Relaxed structures from a DFT study of interstitial N at the coincidence interface of Pnma NiSi(010) with Ta-terminated WC-type TaN(0001)

They can include metastable forms and reference structures, such as a clean host or a free molecule. Learned potentials proposed many of the starting structures, and made any amorphous part.

A slab (N58Ni72Si72Ta76), relaxed in r2SCAN with the first 58 atoms held:
278
Lattice="5.1101 5.5699 0 -15.3303 11.1397 0 0 0 34.4" pbc="T T F"
N -0.074 0.085 13.691
N -1.903 2.437 13.698
N 1.021 2.714 13.693
N -3.801 4.75 13.738
N -0.84 5.051 13.725
N 2.139 5.364 13.677
N 0.242 7.666 13.691
N -10.554 9.184 13.733
N -7.588 9.476 13.725
N -4.634 9.766 13.745
N -12.416 11.509 13.699
N -9.488 11.824 13.68
N -6.497 12.125 13.7
N -11.359 14.149 13.678
N -8.415 14.457 13.674
N -8.675 6.841 13.757
N -5.695 7.109 13.754
N -2.747 7.384 13.77
N -1.7 10.045 13.775
Ta 0.819 4.392 15.137
Ta 1.862 7.042 15.098
Ta -7.904 11.197 15.1
Ta -12.706 13.131 15.128
Ta -9.766 13.466 15.105
Ta -6.839 13.784 15.136
Ta -0.34 1.745 15.156
Ta -2.147 4.115 15.248
Ta 3.726 4.629 15.182
Ta -7.13 6.185 15.24
Ta -4.139 6.348 15.224
Ta -1.116 6.737 15.195
Ta -8.928 8.512 15.241
Ta -5.986 8.781 15.188
Ta -3.072 9.076 15.245
Ta -0.087 9.301 15.15
Ta -13.846 10.562 15.159
Ta -10.824 10.837 15.226
Ta -4.951 11.445 15.183
Si 2.403 5.701 17.246
Ni -6.505 12.171 17.19
Ni 1.123 1.718 17.268
Si -0.159 3.743 17.339
Ni 0.737 7.537 17.307
Si -10.601 8.76 17.346
Si -7.922 10.109 17.319
Si -12.514 11.301 17.301
Si -9.82 14.911 17.269
Ni -1.857 2.303 17.388
Si -2.525 5.937 17.367
Si -5.017 9.732 17.426
Si -2.6 10.581 17.409
Ni -8.991 12.522 17.361
Ni -11.563 13.456 17.361
Si -5.064 4.278 17.529
Ni -9.11 6.964 17.486
Ni -4.237 7.472 17.526
Ni -6.747 7.99 17.485
Ni -1.676 8.162 17.463
Ta -0.317 1.745 6.504
Ta -5.16 3.797 6.535
Ta -2.203 4.093 6.522
Ta 0.757 4.385 6.508
Ta 3.72 4.674 6.5
Ta -7.036 6.136 6.544
Ta -4.082 6.434 6.542
Ta -1.127 6.73 6.529
Ta 1.832 7.024 6.513
Ta -8.913 8.476 6.529
Ta -5.958 8.771 6.54
Ta -3.004 9.069 6.544
Ta -13.758 10.533 6.501
Ta -10.796 10.822 6.509
Ta -7.837 11.114 6.519
Ta -4.88 11.408 6.535
Ta -12.685 13.173 6.5
Ta -9.722 13.462 6.502
Ta -6.761 13.753 6.514
N -0.048 0.083 7.969
N -1.935 2.432 7.981
N 1.026 2.723 7.971
N -3.819 4.775 8.005
N -0.861 5.069 7.99
N 2.1 5.362 7.974
N -8.652 6.82 8.007
N -5.698 7.114 8.014
N -2.743 7.412 8.011
N 0.214 7.707 7.996
N -10.532 9.165 7.986
N -7.575 9.456 7.999
N -4.619 9.752 8.011
N -1.666 10.049 8.014
N -12.418 11.513 7.971
N -9.458 11.803 7.977
N -6.498 12.096 7.99
N -11.344 14.153 7.967
N -8.382 14.444 7.972
Ta -0.329 1.746 9.38
Ta -5.173 3.797 9.415
Ta -2.214 4.091 9.402
Ta 0.746 4.385 9.385
Ta 3.705 4.677 9.376
Ta -7.054 6.139 9.427
Ta -4.097 6.434 9.424
Ta -1.139 6.729 9.409
Ta 1.821 7.023 9.388
Ta -8.934 8.484 9.41
Ta -5.976 8.777 9.42
Ta -3.021 9.071 9.427
Ta -13.776 10.539 9.378
Ta -10.817 10.83 9.387
Ta -7.858 11.123 9.395
Ta -4.899 11.416 9.414
Ta -12.701 13.177 9.376
Ta -9.742 13.469 9.376
Ta -6.782 13.762 9.39
N -0.055 0.083 10.825
N -1.933 2.433 10.835
N 1.021 2.723 10.825
N 2.099 5.359 10.825
N -10.544 9.173 10.845
N -12.426 11.514 10.828
N -9.472 11.806 10.831
N -6.507 12.104 10.843
N -11.352 14.155 10.82
N -8.392 14.45 10.824
N -3.821 4.771 10.867
N -0.863 5.066 10.851
N -8.66 6.827 10.871
N -5.705 7.114 10.878
N -2.748 7.409 10.877
N 0.211 7.704 10.851
N -7.586 9.46 10.856
N -4.627 9.754 10.873
N -1.673 10.048 10.881
Ta -0.326 1.747 12.269
Ta -5.168 3.788 12.303
Ta -2.205 4.087 12.304
Ta 0.755 4.381 12.273
Ta 3.706 4.676 12.267
Ta -7.055 6.138 12.331
Ta -4.093 6.426 12.326
Ta -1.135 6.72 12.303
Ta 1.833 7.02 12.264
Ta -8.935 8.492 12.311
Ta -5.978 8.777 12.313
Ta -3.019 9.066 12.332
Ta -13.778 10.54 12.27
Ta -10.822 10.831 12.289
Ta -7.861 11.127 12.272
Ta -4.901 11.421 12.305
Ta -12.703 13.176 12.261
Ta -9.748 13.473 12.253
Ta -6.784 13.772 12.279
Si -0.546 1.048 18.799
Ni 3.73 4.47 18.803
Si 2.021 2.975 18.874
Ni -14.124 10.652 18.908
Si -7.913 13.85 18.859
Si -3.303 3.031 19.011
Ni -1.591 4.534 19.006
Ni 0.962 5.109 18.951
Si -0.672 6.733 18.992
Ni -11.549 10.011 19.031
Si -10.633 12.143 18.972
Ni -4.061 5.282 19.216
Si -5.766 6.781 19.168
Si -8.233 8.351 19.19
Si -3.165 8.53 19.224
Ni -6.532 10.001 19.183
Si -5.618 12.188 19.241
Ni -1.458 10.085 19.286
Ni -8.997 10.609 19.263
Ni -3.973 10.69 19.326
Ni 1.032 1.647 20.535
Ni -1.583 2.322 20.512
Si 2.673 5.7 20.5
Ni -11.697 13.5 20.528
Si -10 14.99 20.542
Si 0.102 3.819 20.589
Si -12.573 11.308 20.609
Ni 0.975 7.246 20.673
Ni -9.121 12.813 20.679
Si -4.975 3.889 20.849
Si -2.417 5.78 20.778
Ni -1.551 7.945 20.825
Si -10.055 9.379 20.785
Ni -6.619 13.466 20.824
Si -7.484 5.749 20.942
Ni -9.188 7.219 20.933
Ni -4.115 7.269 20.913
Si -4.99 9.446 20.924
Si -7.45 11.265 20.853
Ni -6.649 7.923 20.955
Si -0.593 1.057 22.175
Si 1.993 2.915 22.187
Ni 3.665 4.442 22.174
Ni 1.101 5.102 22.244
Ni -14.216 10.719 22.242
Si -3.124 2.926 22.314
Ni -1.442 4.435 22.322
Si -10.792 12.251 22.272
Si -8.252 14.123 22.346
Si -0.568 6.627 22.401
Ni -11.668 10.052 22.361
Ni -9.117 10.716 22.407
Ni -3.994 5.13 22.5
Si -3.115 8.533 22.549
Si -5.698 12.207 22.545
Si -5.68 6.652 22.613
Si -8.229 8.525 22.579
Ni -6.549 10.029 22.608
Ni -1.43 10.033 22.588
Ni -3.997 10.703 22.59
Ni 1.016 1.665 23.875
Ni -1.509 2.3 23.876
Si 0.177 3.812 23.923
Si 2.696 5.626 23.896
Ni -11.795 13.523 23.901
Si -10.114 15.053 23.912
Ni 1.07 7.187 23.983
Si -12.599 11.34 23.977
Ni -9.231 12.873 23.984
Si -2.354 5.702 24.084
Ni -1.461 7.889 24.144
Si -10.129 9.466 24.075
Ni -6.694 13.545 24.115
Si -4.895 3.839 24.198
Ni -4.023 7.235 24.21
Ni -9.218 7.252 24.199
Si -7.567 11.344 24.181
Si -7.51 5.709 24.307
Ni -6.632 7.904 24.32
Si -4.971 9.44 24.282
Si -0.665 0.991 25.47
Ni -14.221 10.761 25.522
Si -2.938 2.819 25.601
Ni -1.329 4.415 25.604
Ni 3.604 4.389 25.575
Ni 1.155 4.979 25.586
Si -10.756 12.441 25.636
Si -0.413 6.554 25.742
Ni -9.201 10.747 25.674
Si -8.344 14.217 25.655
Si 1.911 2.74 25.755
Si -8.357 8.631 25.828
Si -3.005 8.562 25.809
Ni -11.728 10.195 25.785
Si -5.792 12.306 25.837
Ni -3.883 5.021 25.905
Si -5.571 6.555 25.88
Ni -6.628 10.115 25.903
Ni -4.052 10.731 25.865
Ni -1.298 10.011 25.958
Ni 1.401 7.008 27.209
Ni -6.693 7.937 27.216
Ni 0.654 1.343 27.277
Ni -3.971 7.25 27.307
Ni -1.36 7.764 27.318
Si -12.616 11.666 27.326
Ni -6.98 13.61 27.323
Ni -11.608 13.789 27.319
Si 0.034 3.604 27.399
Si -2.234 5.757 27.435
Ni -9.291 7.369 27.398
Si -10.217 9.399 27.433
Si -4.717 3.514 27.497
Si -10.357 15.841 27.482
Si 2.289 4.762 27.616
Si -5.007 9.339 27.558
Si -8.064 11.509 27.582
Ni -2.415 3.568 27.708
Si -7.45 5.948 27.697
Ni -10.354 11.624 27.737
Si -1.542 1.443 27.856
Si -9.292 13.675 27.908
Ni -2.837 9.43 27.963
Ni -5.935 11.327 27.987
N -4.018 11.047 28.2

A slab (N58Ni72Si72Ta76), relaxed in r2SCAN with the first 58 atoms held:
278
Lattice="5.1101 5.5699 0 -15.3303 11.1397 0 0 0 34.4" pbc="T T F"
N -0.074 0.085 13.691
N -1.903 2.437 13.698
N 1.021 2.714 13.693
N -3.801 4.75 13.738
N -0.84 5.051 13.725
N 2.139 5.364 13.677
N 0.242 7.666 13.691
N -10.554 9.184 13.733
N -7.588 9.476 13.725
N -4.634 9.766 13.745
N -12.416 11.509 13.699
N -9.488 11.824 13.68
N -6.497 12.125 13.7
N -11.359 14.149 13.678
N -8.415 14.457 13.674
N -8.675 6.841 13.757
N -5.695 7.109 13.754
N -2.747 7.384 13.77
N -1.7 10.045 13.775
Ta 0.819 4.392 15.137
Ta 1.862 7.042 15.098
Ta -7.904 11.197 15.1
Ta -12.706 13.131 15.128
Ta -9.766 13.466 15.105
Ta -6.839 13.784 15.136
Ta -0.34 1.745 15.156
Ta -2.147 4.115 15.248
Ta 3.726 4.629 15.182
Ta -7.13 6.185 15.24
Ta -4.139 6.348 15.224
Ta -1.116 6.737 15.195
Ta -8.928 8.512 15.241
Ta -5.986 8.781 15.188
Ta -3.072 9.076 15.245
Ta -0.087 9.301 15.15
Ta -13.846 10.562 15.159
Ta -10.824 10.837 15.226
Ta -4.951 11.445 15.183
Si 2.403 5.701 17.246
Ni -6.505 12.171 17.19
Ni 1.123 1.718 17.268
Si -0.159 3.743 17.339
Ni 0.737 7.537 17.307
Si -10.601 8.76 17.346
Si -7.922 10.109 17.319
Si -12.514 11.301 17.301
Si -9.82 14.911 17.269
Ni -1.857 2.303 17.388
Si -2.525 5.937 17.367
Si -5.017 9.732 17.426
Si -2.6 10.581 17.409
Ni -8.991 12.522 17.361
Ni -11.563 13.456 17.361
Si -5.064 4.278 17.529
Ni -9.11 6.964 17.486
Ni -4.237 7.472 17.526
Ni -6.747 7.99 17.485
Ni -1.676 8.162 17.463
Ta -0.317 1.745 6.504
Ta -5.16 3.797 6.535
Ta -2.203 4.093 6.522
Ta 0.757 4.385 6.508
Ta 3.72 4.674 6.5
Ta -7.036 6.135 6.544
Ta -4.082 6.434 6.542
Ta -1.127 6.73 6.529
Ta 1.832 7.024 6.513
Ta -8.913 8.476 6.529
Ta -5.958 8.771 6.54
Ta -3.004 9.069 6.544
Ta -13.758 10.533 6.501
Ta -10.797 10.822 6.509
Ta -7.837 11.113 6.519
Ta -4.88 11.408 6.535
Ta -12.685 13.173 6.5
Ta -9.722 13.462 6.502
Ta -6.761 13.753 6.514
N -0.048 0.083 7.969
N -1.935 2.432 7.981
N 1.026 2.723 7.971
N -3.819 4.775 8.005
N -0.861 5.069 7.99
N 2.1 5.362 7.974
N -8.652 6.82 8.007
N -5.698 7.114 8.014
N -2.743 7.412 8.011
N 0.214 7.707 7.996
N -10.532 9.165 7.986
N -7.575 9.456 7.999
N -4.619 9.752 8.011
N -1.666 10.049 8.014
N -12.418 11.513 7.971
N -9.458 11.803 7.977
N -6.498 12.096 7.99
N -11.344 14.153 7.967
N -8.382 14.444 7.972
Ta -0.329 1.746 9.38
Ta -5.173 3.797 9.415
Ta -2.214 4.091 9.402
Ta 0.746 4.385 9.385
Ta 3.705 4.677 9.376
Ta -7.054 6.139 9.427
Ta -4.097 6.434 9.424
Ta -1.139 6.729 9.409
Ta 1.821 7.023 9.388
Ta -8.934 8.484 9.41
Ta -5.976 8.777 9.42
Ta -3.021 9.071 9.427
Ta -13.776 10.539 9.378
Ta -10.817 10.83 9.388
Ta -7.858 11.123 9.395
Ta -4.9 11.416 9.414
Ta -12.701 13.177 9.376
Ta -9.742 13.469 9.376
Ta -6.782 13.762 9.39
N -0.055 0.083 10.825
N -1.933 2.433 10.835
N 1.021 2.723 10.825
N 2.099 5.359 10.825
N -10.544 9.173 10.845
N -12.426 11.514 10.828
N -9.472 11.806 10.831
N -6.507 12.104 10.843
N -11.352 14.155 10.82
N -8.392 14.45 10.824
N -3.821 4.771 10.867
N -0.863 5.066 10.851
N -8.66 6.827 10.871
N -5.705 7.114 10.878
N -2.748 7.409 10.877
N 0.211 7.704 10.851
N -7.586 9.46 10.856
N -4.627 9.754 10.873
N -1.673 10.048 10.881
Ta -0.326 1.746 12.269
Ta -5.168 3.787 12.303
Ta -2.205 4.087 12.304
Ta 0.755 4.381 12.273
Ta 3.706 4.676 12.267
Ta -7.055 6.138 12.331
Ta -4.094 6.426 12.326
Ta -1.135 6.72 12.303
Ta 1.833 7.02 12.264
Ta -8.935 8.492 12.311
Ta -5.978 8.777 12.313
Ta -3.019 9.065 12.332
Ta -13.778 10.54 12.27
Ta -10.822 10.831 12.289
Ta -7.861 11.127 12.272
Ta -4.901 11.421 12.306
Ta -12.703 13.176 12.261
Ta -9.748 13.473 12.254
Ta -6.784 13.772 12.279
Si -0.544 1.052 18.808
Ni 3.727 4.472 18.805
Si 2.02 2.968 18.882
Ni -14.128 10.653 18.916
Si -7.95 13.871 18.871
Si -3.296 3.025 19.014
Ni -1.583 4.528 19.007
Ni 0.969 5.103 18.958
Si -0.664 6.727 18.989
Ni -11.557 10.016 19.03
Si -10.639 12.152 18.98
Ni -4.051 5.276 19.21
Si -5.771 6.766 19.157
Si -8.236 8.359 19.185
Si -3.155 8.538 19.215
Ni -6.537 10.01 19.187
Si -5.624 12.195 19.24
Ni -1.452 10.08 19.283
Ni -9.003 10.618 19.259
Ni -3.978 10.692 19.32
Ni -1.575 2.319 20.525
Si 2.677 5.693 20.516
Ni -11.705 13.506 20.543
Ni 1.033 1.65 20.556
Si 0.107 3.822 20.605
Si -12.575 11.308 20.625
Si -10.01 15.004 20.558
Ni 0.982 7.24 20.68
Ni -9.136 12.828 20.691
Si -4.961 3.881 20.845
Si -2.403 5.774 20.776
Ni -1.541 7.939 20.817
Si -10.069 9.389 20.778
Si -7.462 11.285 20.847
Ni -6.632 13.486 20.809
Si -7.492 5.745 20.931
Ni -9.196 7.223 20.917
Ni -4.101 7.263 20.873
Ni -6.65 7.923 20.94
Si -4.988 9.442 20.918
Si -0.591 1.065 22.201
Si 1.997 2.918 22.216
Ni 3.665 4.449 22.204
Si -3.11 2.91 22.328
Ni -1.438 4.441 22.336
Ni 1.102 5.106 22.266
Ni -14.215 10.726 22.265
Si -10.811 12.263 22.292
Si -0.567 6.643 22.422
Ni -11.666 10.064 22.389
Ni -9.133 10.731 22.386
Si -8.247 14.133 22.359
Ni -3.978 5.118 22.499
Si -5.653 6.625 22.543
Si -8.26 8.549 22.54
Si -3.108 8.513 22.529
Si -5.71 12.229 22.529
Ni -6.559 10.041 22.592
Ni -1.421 10.014 22.567
Ni -4 10.703 22.576
Ni 1.019 1.673 23.908
Ni -1.503 2.307 23.907
Si 2.697 5.632 23.928
Si -10.117 15.07 23.946
Si 0.177 3.831 23.952
Ni 1.067 7.191 24.01
Si -12.599 11.336 24.02
Ni -9.248 12.877 23.978
Ni -11.789 13.519 23.954
Si -2.338 5.712 24.093
Si -10.098 9.482 24.116
Si -7.612 11.36 24.141
Ni -6.693 13.557 24.132
Si -4.904 3.827 24.19
Si -7.488 5.732 24.24
Ni -4.026 7.223 24.203
Ni -9.234 7.26 24.155
Ni -6.622 7.879 24.184
Ni -1.478 7.905 24.184
Si -4.929 9.392 24.218
Si -0.653 1.001 25.515
Si -2.933 2.842 25.619
Ni 3.602 4.401 25.622
Ni -1.323 4.454 25.644
Ni 1.141 5.025 25.62
Ni -6.563 9.997 25.639
Ni -14.215 10.763 25.577
Ni -9.171 10.729 25.713
Si -10.705 12.433 25.695
Si -8.348 14.203 25.65
Si 1.899 2.782 25.754
Si -5.591 6.548 25.796
Si -0.426 6.619 25.819
Si -8.268 8.562 25.765
Si -3.125 8.588 25.834
Ni -11.715 10.156 25.808
Ni -3.996 10.814 25.753
Si -5.823 12.185 25.766
Ni -3.888 5.029 25.851
Ni -1.385 10.037 25.973
Ni 1.425 7.039 27.248
Ni 0.717 1.39 27.301
Ni -9.339 7.283 27.285
Ni -1.524 7.882 27.308
Ni -6.896 13.527 27.277
Ni -11.703 13.743 27.339
Si -4.759 3.525 27.416
Si 0.042 3.633 27.428
Ni -3.982 7.186 27.354
Si -12.584 11.599 27.351
Si -2.237 5.786 27.451
Si -7.491 6.073 27.527
N -5.986 7.124 27.495
Si -10.256 9.343 27.501
Si -10.395 15.882 27.546
Si 2.291 4.814 27.633
Ni -2.429 3.602 27.725
Si -5.813 8.903 27.66
Ni -8.055 9.62 27.79
Ni -3.579 9.624 27.798
Ni -5.935 11.114 27.782
Ni -10.309 11.592 27.8
Si -9.343 13.706 27.769
Si -1.503 1.498 27.863
Si -8.008 11.765 28.191

A slab (N57Ni72Si72Ta76), relaxed in r2SCAN with the first 58 atoms held:
277
Lattice="5.1101 5.5699 0 -15.3303 11.1397 0 0 0 34.4" pbc="T T F"
N -0.074 0.085 13.691
N -1.903 2.437 13.698
N 1.021 2.714 13.693
N -3.801 4.75 13.738
N -0.84 5.051 13.725
N 2.139 5.364 13.677
N 0.242 7.666 13.691
N -10.554 9.184 13.733
N -7.588 9.476 13.725
N -4.634 9.766 13.745
N -12.416 11.509 13.699
N -9.488 11.824 13.68
N -6.497 12.125 13.7
N -11.359 14.149 13.678
N -8.415 14.457 13.674
N -8.675 6.841 13.757
N -5.695 7.109 13.754
N -2.747 7.384 13.77
N -1.7 10.045 13.775
Ta 0.819 4.392 15.137
Ta 1.862 7.042 15.098
Ta -7.904 11.197 15.1
Ta -12.706 13.131 15.128
Ta -9.766 13.466 15.105
Ta -6.839 13.784 15.136
Ta -0.34 1.745 15.156
Ta -2.147 4.115 15.248
Ta 3.726 4.629 15.182
Ta -7.13 6.185 15.24
Ta -4.139 6.348 15.224
Ta -1.116 6.737 15.195
Ta -8.928 8.512 15.241
Ta -5.986 8.781 15.188
Ta -3.072 9.076 15.245
Ta -0.087 9.301 15.15
Ta -13.846 10.562 15.159
Ta -10.824 10.837 15.226
Ta -4.951 11.445 15.183
Si 2.403 5.701 17.246
Ni -6.505 12.171 17.19
Ni 1.123 1.718 17.268
Si -0.159 3.743 17.339
Ni 0.737 7.537 17.307
Si -10.601 8.76 17.346
Si -7.922 10.109 17.319
Si -12.514 11.301 17.301
Si -9.82 14.911 17.269
Ni -1.857 2.303 17.388
Si -2.525 5.937 17.367
Si -5.017 9.732 17.426
Si -2.6 10.581 17.409
Ni -8.991 12.522 17.361
Ni -11.563 13.456 17.361
Si -5.064 4.278 17.529
Ni -9.11 6.964 17.486
Ni -4.237 7.472 17.526
Ni -6.747 7.99 17.485
Ni -1.676 8.162 17.463
Ta -0.317 1.745 6.504
Ta -5.16 3.797 6.535
Ta -2.203 4.093 6.522
Ta 0.757 4.385 6.508
Ta 3.72 4.674 6.5
Ta -7.036 6.135 6.544
Ta -4.082 6.434 6.542
Ta -1.127 6.73 6.529
Ta 1.832 7.024 6.513
Ta -8.913 8.476 6.529
Ta -5.958 8.771 6.54
Ta -3.004 9.069 6.544
Ta -13.758 10.533 6.501
Ta -10.797 10.822 6.509
Ta -7.837 11.113 6.519
Ta -4.88 11.408 6.535
Ta -12.685 13.173 6.5
Ta -9.722 13.462 6.502
Ta -6.761 13.753 6.514
N -0.048 0.083 7.969
N -1.935 2.432 7.981
N 1.026 2.723 7.971
N -3.819 4.775 8.005
N -0.861 5.069 7.99
N 2.1 5.362 7.974
N -8.652 6.82 8.007
N -5.698 7.114 8.014
N -2.743 7.412 8.011
N 0.214 7.707 7.996
N -10.532 9.165 7.986
N -7.575 9.456 7.999
N -4.619 9.752 8.011
N -1.666 10.049 8.014
N -12.418 11.513 7.971
N -9.458 11.803 7.977
N -6.498 12.096 7.99
N -11.344 14.153 7.967
N -8.382 14.444 7.972
Ta -0.329 1.746 9.38
Ta -5.173 3.797 9.415
Ta -2.214 4.091 9.402
Ta 0.746 4.385 9.385
Ta 3.705 4.677 9.376
Ta -7.054 6.139 9.427
Ta -4.097 6.434 9.424
Ta -1.139 6.729 9.409
Ta 1.821 7.023 9.388
Ta -8.934 8.484 9.41
Ta -5.976 8.777 9.421
Ta -3.021 9.071 9.427
Ta -13.776 10.539 9.378
Ta -10.817 10.83 9.388
Ta -7.858 11.123 9.395
Ta -4.9 11.416 9.414
Ta -12.701 13.177 9.376
Ta -9.742 13.469 9.376
Ta -6.782 13.762 9.39
N -0.055 0.083 10.825
N -1.933 2.433 10.835
N 1.021 2.723 10.825
N 2.099 5.359 10.825
N -10.544 9.173 10.845
N -12.426 11.514 10.828
N -9.472 11.806 10.831
N -6.507 12.104 10.843
N -11.352 14.155 10.82
N -8.392 14.45 10.824
N -3.821 4.771 10.867
N -0.863 5.066 10.851
N -8.66 6.827 10.871
N -5.705 7.114 10.878
N -2.748 7.409 10.877
N 0.211 7.704 10.851
N -7.586 9.46 10.856
N -4.627 9.754 10.873
N -1.673 10.048 10.881
Ta -0.326 1.746 12.269
Ta -5.168 3.787 12.303
Ta -2.205 4.087 12.304
Ta 0.755 4.381 12.273
Ta 3.706 4.676 12.267
Ta -7.055 6.138 12.331
Ta -4.093 6.426 12.326
Ta -1.135 6.72 12.303
Ta 1.833 7.02 12.264
Ta -8.935 8.492 12.311
Ta -5.978 8.777 12.313
Ta -3.019 9.065 12.332
Ta -13.778 10.54 12.27
Ta -10.822 10.831 12.289
Ta -7.861 11.127 12.272
Ta -4.901 11.421 12.305
Ta -12.703 13.176 12.261
Ta -9.748 13.473 12.254
Ta -6.784 13.772 12.279
Si -0.542 1.056 18.81
Ni 3.728 4.476 18.805
Si 2.023 2.969 18.881
Ni -14.128 10.655 18.915
Si -7.945 13.869 18.868
Si -3.296 3.025 19.014
Ni -1.583 4.528 19.005
Ni 0.972 5.104 18.958
Si -0.662 6.727 18.99
Ni -11.558 10.017 19.029
Si -10.639 12.152 18.98
Ni -4.052 5.276 19.21
Si -5.774 6.768 19.16
Si -8.235 8.353 19.188
Si -3.156 8.535 19.217
Ni -6.54 10.005 19.186
Si -5.625 12.19 19.239
Ni -1.453 10.079 19.284
Ni -9.006 10.614 19.26
Ni -3.979 10.689 19.322
Ni -1.572 2.323 20.527
Si 2.683 5.697 20.517
Ni -11.7 13.509 20.543
Ni 1.038 1.656 20.557
Si 0.111 3.826 20.606
Si -12.573 11.311 20.622
Si -10.009 15.011 20.56
Ni 0.987 7.242 20.683
Ni -9.136 12.829 20.69
Si -4.959 3.879 20.843
Si -2.402 5.773 20.774
Ni -1.54 7.936 20.816
Si -10.074 9.383 20.774
Si -7.466 11.28 20.845
Ni -6.636 13.479 20.81
Si -7.492 5.746 20.931
Ni -9.2 7.217 20.921
Ni -4.106 7.26 20.876
Si -4.995 9.436 20.916
Ni -6.654 7.917 20.95
Si -0.584 1.074 22.206
Si 2.008 2.919 22.22
Ni 3.67 4.457 22.209
Si -3.112 2.922 22.328
Ni -1.432 4.44 22.334
Ni 1.111 5.109 22.267
Ni -14.209 10.735 22.268
Si -10.809 12.266 22.291
Si -0.558 6.635 22.413
Ni -11.665 10.066 22.386
Ni -9.137 10.725 22.383
Si -8.249 14.143 22.352
Ni -3.976 5.123 22.492
Si -8.268 8.54 22.545
Si -3.111 8.505 22.529
Si -5.72 12.213 22.525
Si -5.661 6.617 22.562
Ni -6.568 10.029 22.595
Ni -1.424 10.009 22.554
Ni -4.005 10.695 22.57
Ni 1.034 1.677 23.912
Ni -1.5 2.323 23.909
Si 2.698 5.652 23.929
Si 0.184 3.836 23.955
Ni 1.071 7.217 24.015
Si -12.576 11.336 24.034
Ni -9.243 12.895 23.972
Ni -11.777 13.522 23.959
Si -10.105 15.08 23.951
Si -2.343 5.713 24.092
Ni -9.242 7.234 24.147
Ni -1.457 7.901 24.145
Si -10.115 9.48 24.112
Si -7.635 11.359 24.131
Ni -6.699 13.552 24.12
Si -4.911 3.878 24.206
Ni -4.031 7.216 24.201
Ni -6.633 7.861 24.211
Si -4.942 9.378 24.205
Si -7.499 5.704 24.258
Si -0.646 1.007 25.503
Si -2.942 2.885 25.613
Ni 3.609 4.416 25.613
Ni -1.318 4.472 25.642
Ni 1.148 5.036 25.613
Ni -6.599 10 25.627
Ni -14.197 10.773 25.576
Si -8.286 8.527 25.732
Si -10.674 12.448 25.691
Si -8.326 14.21 25.679
Si 1.906 2.793 25.763
Si -0.422 6.633 25.809
Si -3.041 8.613 25.763
Ni -11.685 10.168 25.841
Ni -9.153 10.694 25.768
Ni -4.074 10.771 25.778
Si -5.854 12.2 25.768
Ni -3.905 5.077 25.888
Si -5.654 6.653 25.973
Ni -1.329 10.047 25.971
Ni 1.422 7.059 27.228
Ni -3.955 7.277 27.242
Ni 0.697 1.394 27.297
Ni -9.393 7.312 27.284
Ni -1.466 7.888 27.339
Si -12.598 11.647 27.336
Ni -6.876 13.517 27.316
Ni -11.669 13.79 27.335
Si 0.049 3.647 27.428
Si -2.246 5.808 27.443
Si -7.609 6.051 27.374
Si -4.729 3.553 27.461
Si -5.499 8.927 27.504
Si -10.369 15.873 27.529
Si 2.29 4.824 27.629
Si -10.183 9.385 27.589
Ni -2.409 3.614 27.724
Si -8.021 11.54 27.742
Ni -7.819 9.307 27.78
Ni -3.323 9.593 27.795
Ni -5.855 11.087 27.784
Ni -10.357 11.636 27.777
Si -9.293 13.68 27.823
Si -1.511 1.498 27.861
